Relaxed surfaces of LaInO3 (Pnma)

Miller indices refer to the conventional cell with roughly a = 6.0 Å, b = 8.3 Å, c = 5.7 Å. A slab's termination, or an adsorbate's site, needn't be the most stable one. Unless it was free, the lattice is the bulk crystal's, which may come from another functional.

A (100) slab (12 In, 12 La and 36 O atoms), relaxed in r2SCAN with the first 24 atoms held:
60
Lattice="5.7349 0 0 0 8.2508 0 0 0 32.8739" pbc="T T F"
O 3.992 0.493 13.155
O 3.992 3.632 13.155
O 1.125 4.618 13.77
O 1.125 7.758 13.77
La 5.646 2.063 14.632
O 3.515 6.188 14.683
In 2.867 0 14.95
In 2.867 4.125 14.95
O 2.22 2.063 15.216
La 0.089 6.188 15.267
O 4.61 0.493 16.13
O 4.61 3.632 16.13
O 1.743 4.618 16.744
O 1.743 7.758 16.744
La 2.956 2.063 17.607
O 5.087 6.188 17.658
In 0 0 17.924
In 0 4.125 17.924
O 0.648 2.063 18.191
La 2.779 6.188 18.241
O 3.992 0.493 19.104
O 3.992 3.632 19.104
O 1.125 4.618 19.719
O 1.125 7.758 19.719
O 0.913 4.27 8.127
O 0.913 8.106 8.127
O 3.506 6.188 8.695
La 0.129 2.063 8.767
O 2.449 2.063 9.138
In 2.773 4.232 9.069
In 2.773 8.144 9.069
La 0.051 6.188 9.168
O 4.556 0.49 10.125
O 4.556 3.635 10.125
O 1.796 4.559 10.915
O 1.796 7.817 10.915
La 2.981 2.063 11.627
O 5.081 6.188 11.638
In 5.711 4.147 11.95
In 5.711 8.229 11.95
O 0.603 2.063 12.124
La 2.781 6.188 12.328
La 5.648 2.063 20.546
O 3.47 6.188 20.749
In 2.844 0.022 20.924
In 2.844 4.104 20.924
O 2.214 2.063 21.236
La 0.113 6.188 21.247
O 4.664 0.434 21.959
O 4.664 3.692 21.959
O 1.689 4.616 22.749
O 1.689 7.76 22.749
La 2.919 2.063 23.706
O 5.316 6.188 23.736
In 5.641 0.107 23.805
In 5.641 4.018 23.805
La 2.996 6.188 24.107
O 0.639 2.063 24.178
O 3.78 0.145 24.747
O 3.78 3.98 24.747

A (121) slab (24 In, 24 La and 72 O atoms), relaxed in r2SCAN with the first 40 atoms held:
120
Lattice="8.2636 0 0 -0.3034 11.6735 0 0 0 32.7522" pbc="T T F"
O 7.774 4.169 13.657
O 4.795 1.805 13.8
O 3.772 7.629 13.813
O 8.006 9.745 13.918
O 2.059 11.623 14.26
La 1.975 8.946 14.716
La 5.984 8.855 14.806
O 2.224 5.17 14.876
In 0.152 5.827 14.917
In 4.283 5.827 14.917
In 0 11.663 14.917
In 4.132 11.663 14.917
La 2.583 2.798 15.027
O 6.343 6.483 14.958
La 6.592 2.707 15.118
O 6.508 0.03 15.574
O 0.561 1.908 15.916
O 4.795 4.024 16.021
O 3.772 9.848 16.034
O 0.793 7.484 16.177
O 3.794 1.249 16.575
O 8.055 4.708 16.731
O 0.512 10.558 16.718
O 4.026 6.824 16.836
O 6.343 8.702 17.178
La 6.258 6.025 17.635
La 2.004 5.934 17.725
O 6.508 2.249 17.795
In 0.303 2.906 17.835
In 4.435 2.906 17.835
In 0.152 8.742 17.835
In 4.283 8.742 17.835
O 2.363 3.562 17.876
La 6.563 11.55 17.946
La 2.308 11.46 18.036
O 2.224 8.782 18.492
O 4.541 10.661 18.834
O 0.815 1.103 18.939
O 8.055 6.927 18.952
O 5.077 4.563 19.095
O 4.023 1.977 8.11
O 7.902 9.718 8.131
O 8.083 3.777 8.2
O 4.178 7.881 8.224
O 2.119 5.518 8.474
La 2.108 3.098 8.85
La 6.075 3.005 8.994
In 4.285 0.178 9.135
In 0.105 5.647 9.11
La 2.168 8.738 9.144
In -0.14 11.501 9.107
O 6.428 0.63 9.215
In 4.051 6.019 9.166
La 6.262 8.594 9.197
O 2.02 11.077 9.158
O 6.201 5.849 9.472
O 0.238 7.583 10.017
O 3.906 4.091 10.149
O 0.811 1.607 10.247
O 4.563 10.019 10.189
O 3.37 7.143 10.831
O 0.461 4.739 10.997
O 7.805 10.548 10.999
O 4.043 1.046 11.07
O 6.372 2.887 11.341
La 6.267 0.18 11.81
La 2.011 0.094 11.883
O 6.19 8.06 11.872
In 0.173 2.881 11.984
In 4.31 2.945 12
In -0.012 8.715 11.975
In 4.128 8.777 11.965
O 2.044 9.399 11.984
La 6.586 5.7 12.059
La 2.294 5.641 12.249
O 2.24 2.974 12.63
O 4.567 4.844 12.991
O 8.079 1.104 13.115
O 0.486 6.957 13.108
O 4.764 10.387 13.263
O 7.783 10.019 19.489
O 4.101 1.775 19.644
O 4.771 7.628 19.637
O 0.02 3.888 19.761
O 2.347 5.758 20.122
La 2.293 3.091 20.503
La 6.264 3.032 20.693
In 4.599 0.017 20.777
In 0.276 5.787 20.753
In 4.414 5.851 20.768
O 2.24 11.007 20.768
In 0.156 11.629 20.787
O 6.661 0.672 20.88
La 2.576 8.638 20.869
La 6.584 8.552 20.942
O 6.479 5.846 21.411
O 0.544 7.686 21.683
O 4.126 3.993 21.755
O 4.742 9.857 21.754
O 1.217 1.59 21.921
O 3.776 7.125 22.505
O 0.681 4.642 22.603
O 7.984 10.386 22.564
O 4.349 1.149 22.735
O 6.649 2.884 23.28
O 6.422 8.102 23.537
La 6.588 0.138 23.555
In 0.536 2.713 23.586
In 4.482 3.086 23.642
In 0.302 8.554 23.617
In 4.423 8.905 23.645
O 2.263 9.329 23.594
La 2.116 11.668 23.608
La 6.775 5.727 23.758
La 2.478 5.634 23.902
O 2.468 3.214 24.278
O 0.409 0.851 24.528
O 4.768 4.955 24.552
O 0.564 6.755 24.642
O 4.645 10.688 24.621
